Relaxed structures from a DFT study of AlMe2Cl adsorbed on bare α-Al2O3(1-102)

They can include metastable forms and reference structures, such as a clean host or a free molecule. Learned potentials proposed many of the starting structures, and made any amorphous part.

A slab (Al61C2ClH6O90), relaxed in r2SCAN+rVV10 with the first 50 atoms held:
160
Lattice="10.7983 0 0 0.6738 11.2722 0 0 0 30" pbc="T T F"
O 1.942 0.214 5
O 6.597 0.615 5
O 8.556 2.468 5
O 2.412 2.869 5
O 4.371 4.723 5
O 9.026 5.123 5
O 10.985 6.977 5
O 4.841 7.378 5
O 6.8 9.231 5
O 0.657 9.632 5
Al 8.32 0.701 5.405
Al 1.066 1.7 5.405
Al 4.136 2.955 5.405
Al 7.68 3.955 5.405
Al 10.749 5.21 5.405
Al 3.495 6.209 5.405
Al 6.565 7.464 5.405
Al 10.109 8.464 5.405
Al 2.38 9.719 5.405
Al 5.924 10.718 5.405
O 10.227 0.906 5.92
O 4.373 1.151 5.92
O 6.042 3.16 5.92
O 10.987 3.405 5.92
O 1.858 5.415 5.92
O 6.802 5.66 5.92
O 8.472 7.669 5.92
O 2.618 7.914 5.92
O 4.287 9.924 5.92
O 9.231 10.169 5.92
Al 2.884 0.315 6.686
Al 6.163 1.457 6.686
Al 9.498 2.569 6.686
Al 1.978 3.712 6.686
Al 5.314 4.824 6.686
Al 8.592 5.966 6.686
Al 1.129 7.078 6.686
Al 4.408 8.221 6.686
Al 7.743 9.333 6.686
Al 11.021 10.475 6.686
O 7.975 1.323 7.135
O 1.775 1.754 7.135
O 3.791 3.577 7.135
O 8.389 4.008 7.135
O 10.404 5.831 7.135
O 4.204 6.263 7.135
O 6.22 8.086 7.135
O 10.818 8.517 7.135
O 2.035 10.34 7.135
O 6.633 10.772 7.135
O 5.485 1.723 8.412
O 10.097 2.15 8.411
O 1.302 3.978 8.413
O 5.911 4.407 8.409
O 7.915 6.236 8.412
O 1.723 6.662 8.411
O 3.732 8.488 8.411
O 8.338 8.916 8.414
O 10.347 10.742 8.413
O 4.151 11.171 8.411
Al 8.593 0.924 8.804
Al 1.108 2.05 8.805
Al 4.407 3.18 8.803
Al 7.72 4.306 8.804
Al 11.021 5.438 8.804
Al 3.534 6.565 8.804
Al 6.835 7.692 8.805
Al 10.148 8.817 8.803
Al 2.66 9.946 8.802
Al 5.957 11.068 8.803
O 7.094 0.093 9.497
O 1.239 0.347 9.511
O 2.912 2.345 9.506
O 7.85 2.597 9.494
O 9.526 4.605 9.495
O 3.661 4.854 9.492
O 5.34 6.86 9.5
O 10.275 7.112 9.497
O 1.159 9.118 9.502
O 6.089 9.363 9.498
Al 3.035 0.646 10.213
Al 6.351 1.765 10.185
Al 9.659 2.899 10.185
Al 2.164 4.025 10.188
Al 5.469 5.153 10.184
Al 8.774 6.284 10.189
Al 1.288 7.407 10.19
Al 4.599 8.527 10.205
Al 7.892 9.657 10.195
Al 11.216 10.783 10.197
O 4.844 0.541 10.586
O 9.462 0.967 10.58
O 0.669 2.789 10.585
O 5.275 3.223 10.57
O 7.279 5.052 10.576
O 1.085 5.481 10.579
O 3.093 7.309 10.581
O 7.691 7.737 10.588
O 9.71 9.563 10.586
O 3.525 9.991 10.575
O 6.974 1.373 11.848
O 2.784 3.621 11.849
O 4.798 5.442 11.849
O 2.375 0.906 11.928
O 8.984 3.196 11.853
O 9.393 5.885 11.855
O 0.608 7.705 11.856
O 5.183 8.151 11.888
O 7.213 9.958 11.86
O 1.054 10.398 11.875
Al 5.425 0.111 12.309
Al 8.771 1.25 12.29
Al 1.272 2.367 12.314
Al 4.596 3.5 12.286
Al 7.875 4.641 12.3
Al 0.405 5.75 12.304
Al 3.71 6.915 12.316
Al 6.974 8.005 12.321
Al 10.286 9.115 12.299
Al 2.883 10.253 12.287
O 4.744 1.806 13.043
O 10.569 1.535 13.07
O 6.392 3.802 13.063
O 0.521 4.051 13.058
O 2.2 6.06 13.066
O 7.142 6.297 13.069
O 8.806 8.309 13.072
O 2.935 8.565 13.072
O 4.596 10.571 13.11
O 9.566 10.808 13.055
Al 6.626 1.999 13.567
Al 9.693 3.256 13.58
Al 2.432 4.263 13.568
Al 5.509 5.483 13.578
Al 9.041 6.508 13.585
Al 1.323 7.758 13.588
Al 7.928 10 13.582
Al 11.4 11.008 13.551
Al 3.182 1.057 13.712
Al 4.827 8.755 13.776
O 6.393 0.226 13.978
O 8.348 2.08 13.983
O 2.169 2.5 13.973
O 4.157 4.311 13.982
O 8.814 4.738 13.989
O 10.767 6.596 13.989
O 4.63 6.949 13.98
O 6.593 8.839 14.002
O 11.232 9.248 13.997
O 2.329 11.11 14.118
H 4.826 0.495 15.556
H 3.888 2.014 15.748
C 3.856 0.922 15.829
Al 2.881 10.996 15.809
Cl 3.935 9.052 16.008
H 3.803 0.769 16.92
H 0.335 0.979 17.009
H 0.666 10.521 16.973
C 1.463 11.26 17.105
H 1.806 11.17 18.139

A slab (Al61C2ClH6O90), relaxed in r2SCAN+rVV10 with the first 50 atoms held:
160
Lattice="10.7983 0 0 0.6738 11.2722 0 0 0 30" pbc="T T F"
O 1.942 0.214 5
O 6.597 0.615 5
O 8.556 2.468 5
O 2.412 2.869 5
O 4.371 4.723 5
O 9.026 5.123 5
O 10.985 6.977 5
O 4.841 7.378 5
O 6.8 9.231 5
O 0.657 9.632 5
Al 8.32 0.701 5.405
Al 1.066 1.7 5.405
Al 4.136 2.955 5.405
Al 7.68 3.955 5.405
Al 10.749 5.21 5.405
Al 3.495 6.209 5.405
Al 6.565 7.464 5.405
Al 10.109 8.464 5.405
Al 2.38 9.719 5.405
Al 5.924 10.718 5.405
O 10.227 0.906 5.92
O 4.373 1.151 5.92
O 6.042 3.16 5.92
O 10.987 3.405 5.92
O 1.858 5.415 5.92
O 6.802 5.66 5.92
O 8.472 7.669 5.92
O 2.618 7.914 5.92
O 4.287 9.924 5.92
O 9.231 10.169 5.92
Al 2.884 0.315 6.686
Al 6.163 1.457 6.686
Al 9.498 2.569 6.686
Al 1.978 3.712 6.686
Al 5.314 4.824 6.686
Al 8.592 5.966 6.686
Al 1.129 7.078 6.686
Al 4.408 8.221 6.686
Al 7.743 9.333 6.686
Al 11.021 10.475 6.686
O 7.975 1.323 7.135
O 1.775 1.754 7.135
O 3.791 3.577 7.135
O 8.389 4.008 7.135
O 10.404 5.831 7.135
O 4.204 6.263 7.135
O 6.22 8.086 7.135
O 10.818 8.517 7.135
O 2.035 10.34 7.135
O 6.633 10.772 7.135
O 5.484 1.727 8.412
O 10.093 2.153 8.411
O 1.305 3.979 8.412
O 5.909 4.405 8.414
O 7.916 6.231 8.411
O 1.725 6.659 8.413
O 3.732 8.491 8.411
O 8.34 8.914 8.41
O 10.346 10.744 8.411
O 4.152 11.172 8.412
Al 8.595 0.929 8.805
Al 1.101 2.06 8.802
Al 4.405 3.183 8.805
Al 7.721 4.306 8.805
Al 11.025 5.431 8.803
Al 3.534 6.558 8.805
Al 6.84 7.686 8.803
Al 10.15 8.814 8.804
Al 2.652 9.947 8.802
Al 5.961 11.07 8.803
O 7.094 0.095 9.492
O 1.235 0.351 9.501
O 2.91 2.356 9.51
O 7.847 2.6 9.501
O 9.528 4.601 9.498
O 3.66 4.852 9.508
O 5.342 6.856 9.495
O 10.278 7.105 9.497
O 1.157 9.115 9.495
O 6.093 9.362 9.495
Al 3.034 0.648 10.194
Al 6.349 1.771 10.187
Al 9.649 2.898 10.204
Al 2.173 4.021 10.214
Al 5.479 5.147 10.192
Al 8.782 6.27 10.194
Al 1.282 7.406 10.191
Al 4.597 8.532 10.183
Al 7.902 9.66 10.182
Al 11.207 10.789 10.189
O 4.844 0.54 10.578
O 9.459 0.971 10.581
O 0.664 2.807 10.575
O 5.261 3.222 10.584
O 7.288 5.042 10.586
O 1.091 5.475 10.588
O 3.095 7.313 10.577
O 7.705 7.729 10.577
O 9.709 9.562 10.578
O 3.515 9.992 10.583
O 6.963 1.363 11.848
O 4.794 5.449 11.85
O 2.363 0.966 11.874
O 9.017 3.178 11.888
O 2.752 3.612 11.929
O 9.406 5.869 11.858
O 0.61 7.714 11.852
O 5.215 8.133 11.854
O 7.234 9.949 11.852
O 1.032 10.389 11.857
Al 5.465 0.115 12.286
Al 8.793 1.268 12.316
Al 1.236 2.414 12.288
Al 4.577 3.495 12.313
Al 7.912 4.596 12.317
Al 0.409 5.722 12.311
Al 3.699 6.891 12.293
Al 7.032 7.998 12.301
Al 10.299 9.147 12.305
Al 2.828 10.232 12.297
O 2.203 6.086 13.048
O 10.596 1.529 13.071
O 4.707 1.784 13.068
O 6.396 3.79 13.053
O 0.56 4.02 13.111
O 7.153 6.299 13.062
O 8.816 8.307 13.07
O 2.97 8.553 13.073
O 4.636 10.553 13.051
O 9.578 10.81 13.07
Al 3.123 0.925 13.551
Al 6.61 1.988 13.571
Al 5.534 5.496 13.565
Al 9.045 6.498 13.582
Al 1.323 7.761 13.57
Al 4.873 8.745 13.584
Al 7.942 10.013 13.585
Al 0.683 11.013 13.589
Al 2.434 4.368 13.714
Al 9.712 3.217 13.776
O 6.371 0.217 13.979
O 8.315 2.057 13.979
O 4.197 4.319 13.973
O 8.81 4.739 13.999
O 10.772 6.591 13.979
O 4.637 6.976 13.986
O 6.592 8.841 13.989
O 11.252 9.245 13.991
O 2.418 11.089 13.997
O 2.256 2.423 14.117
H 1.072 5.438 15.548
Al 1.857 2.819 15.809
C 1.954 4.855 15.833
H 2.854 5.474 15.767
Cl 10.451 2.634 16.006
H 1.833 4.724 16.92
H 2.676 0.706 16.969
H 3.934 1.943 17.008
C 2.855 1.778 17.104
H 2.591 2.013 18.138

A slab (Al61C2ClH6O90), relaxed in r2SCAN+rVV10 with the first 50 atoms held:
160
Lattice="10.7983 0 0 0.6738 11.2722 0 0 0 30" pbc="T T F"
O 1.942 0.214 5
O 6.597 0.615 5
O 8.556 2.468 5
O 2.412 2.869 5
O 4.371 4.723 5
O 9.026 5.123 5
O 10.985 6.977 5
O 4.841 7.378 5
O 6.8 9.231 5
O 0.657 9.632 5
Al 8.32 0.701 5.405
Al 1.066 1.7 5.405
Al 4.136 2.955 5.405
Al 7.68 3.955 5.405
Al 10.749 5.21 5.405
Al 3.495 6.209 5.405
Al 6.565 7.464 5.405
Al 10.109 8.464 5.405
Al 2.38 9.719 5.405
Al 5.924 10.718 5.405
O 10.227 0.906 5.92
O 4.373 1.151 5.92
O 6.042 3.16 5.92
O 10.987 3.405 5.92
O 1.858 5.415 5.92
O 6.802 5.66 5.92
O 8.472 7.669 5.92
O 2.618 7.914 5.92
O 4.287 9.924 5.92
O 9.231 10.169 5.92
Al 2.884 0.315 6.686
Al 6.163 1.457 6.686
Al 9.498 2.569 6.686
Al 1.978 3.712 6.686
Al 5.314 4.824 6.686
Al 8.592 5.966 6.686
Al 1.129 7.078 6.686
Al 4.408 8.221 6.686
Al 7.743 9.333 6.686
Al 11.021 10.475 6.686
O 7.975 1.323 7.135
O 1.775 1.754 7.135
O 3.791 3.577 7.135
O 8.389 4.008 7.135
O 10.404 5.831 7.135
O 4.204 6.263 7.135
O 6.22 8.086 7.135
O 10.818 8.517 7.135
O 2.035 10.34 7.135
O 6.633 10.772 7.135
O 5.485 1.726 8.412
O 10.094 2.151 8.411
O 1.304 3.979 8.413
O 5.907 4.406 8.413
O 7.915 6.233 8.411
O 1.725 6.66 8.412
O 3.732 8.489 8.411
O 8.34 8.914 8.411
O 10.346 10.743 8.411
O 4.154 11.171 8.412
Al 8.593 0.926 8.803
Al 1.106 2.057 8.804
Al 4.405 3.183 8.806
Al 7.718 4.308 8.803
Al 11.025 5.434 8.803
Al 3.533 6.56 8.805
Al 6.837 7.688 8.804
Al 10.15 8.815 8.804
Al 2.654 9.946 8.803
Al 5.964 11.069 8.803
O 7.096 0.095 9.495
O 1.236 0.348 9.502
O 2.911 2.353 9.509
O 7.846 2.601 9.496
O 9.526 4.604 9.496
O 3.659 4.853 9.506
O 5.34 6.856 9.497
O 10.278 7.108 9.497
O 1.157 9.115 9.497
O 6.093 9.362 9.497
Al 3.041 0.643 10.195
Al 6.349 1.773 10.187
Al 9.651 2.898 10.188
Al 2.169 4.023 10.212
Al 5.469 5.149 10.194
Al 8.783 6.275 10.19
Al 1.284 7.407 10.192
Al 4.597 8.53 10.189
Al 7.902 9.659 10.186
Al 11.209 10.787 10.191
O 4.852 0.54 10.579
O 9.458 0.97 10.581
O 0.663 2.799 10.576
O 5.262 3.223 10.586
O 7.279 5.05 10.581
O 1.088 5.478 10.587
O 3.094 7.309 10.581
O 7.704 7.731 10.58
O 9.71 9.562 10.582
O 3.517 9.988 10.582
O 2.385 0.941 11.874
O 6.971 1.369 11.853
O 8.989 3.194 11.86
O 2.75 3.616 11.914
O 4.791 5.447 11.857
O 9.399 5.878 11.858
O 0.616 7.713 11.857
O 5.216 8.133 11.857
O 7.237 9.954 11.857
O 1.028 10.395 11.862
Al 5.468 0.121 12.29
Al 8.785 1.24 12.307
Al 1.268 2.392 12.285
Al 4.564 3.496 12.315
Al 7.876 4.631 12.307
Al 0.411 5.74 12.312
Al 3.691 6.888 12.303
Al 7.028 7.997 12.306
Al 10.305 9.143 12.309
Al 2.831 10.248 12.299
O 10.585 1.545 13.068
O 4.719 1.786 13.062
O 6.389 3.796 13.066
O 0.536 4.027 13.084
O 2.199 6.076 13.066
O 7.145 6.296 13.069
O 8.815 8.308 13.074
O 2.967 8.558 13.076
O 4.646 10.55 13.063
O 9.578 10.809 13.076
Al 3.159 0.916 13.593
Al 6.622 1.999 13.58
Al 9.693 3.25 13.598
Al 5.511 5.491 13.584
Al 9.051 6.501 13.589
Al 1.324 7.757 13.59
Al 4.87 8.744 13.589
Al 7.941 10.009 13.592
Al 0.679 11.015 13.599
Al 2.407 4.339 13.73
O 6.388 0.226 13.985
O 8.345 2.078 13.984
O 2.193 2.417 14.014
O 4.171 4.312 13.978
O 8.813 4.735 13.992
O 10.772 6.591 13.981
O 4.632 6.978 13.988
O 6.591 8.841 13.993
O 11.25 9.246 13.996
O 2.412 11.099 13.998
H 4.145 0.685 15.587
Al 1.837 2.149 15.758
H 9.992 1.998 15.991
Cl 1.811 4.432 16.034
H 10.776 0.437 16.235
C 3.51 1.235 16.31
C 0.095 1.519 16.389
H 4.203 1.968 16.736
H 3.304 0.485 17.08
H 10.836 1.658 17.475

The free adsorbate (AlC2ClH6), relaxed in r2SCAN+rVV10:
10
AlC2ClH6
Al 0.514 0.185 -0.193
C -0.73 1.546 0.4
H -0.945 2.253 -0.406
H -0.303 2.136 1.215
H -1.681 1.135 0.746
C 0.218 -1.729 -0.228
H -0.829 -2.001 -0.078
H 0.798 -2.218 0.561
H 0.553 -2.168 -1.17
Cl 2.405 0.86 -0.848
